Relaxed surfaces of Ca2N2LaNa5 (P3m1)

Miller indices refer to the conventional cell with roughly a = 3.7 Å, c = 24.7 Å. A slab's termination, or an adsorbate's site, needn't be the most stable one. Unless it was free, the lattice is the bulk crystal's, which may come from another functional.

A (0001) slab (2 Ca, 1 La, 2 N and 5 Na atoms), relaxed in r2SCAN+rVV10 with the first 4 atoms held:
10
Lattice="3.6698 0 0 -1.8349 3.1782 0 0 0 36.8889" pbc="T T F"
Na 0 0 14.018
Na 0 2.119 17.095
Na 0 0 20.185
Ca 0 2.119 23.738
Na 0 0 7.968
Na 1.835 1.059 10.974
N 1.835 1.059 24.893
Ca 0 0 26.174
N 0 2.119 28.082
La 1.835 1.059 29.077

A (0001) slab (2 Ca, 1 La, 2 N and 5 Na atoms), relaxed in r2SCAN+rVV10 with the first 5 atoms held:
10
Lattice="3.6698 0 0 -1.8349 3.1782 0 0 0 36.9125" pbc="T T F"
N 0 2.119 12.141
La 1.835 1.059 13.151
Na 0 0 16.727
Na 1.835 1.059 19.831
Na 0 0 22.925
Ca 0 2.119 7.847
N 1.835 1.059 8.948
Ca 0 0 10.283
Na 0 2.119 25.958
Na 0 0 28.963
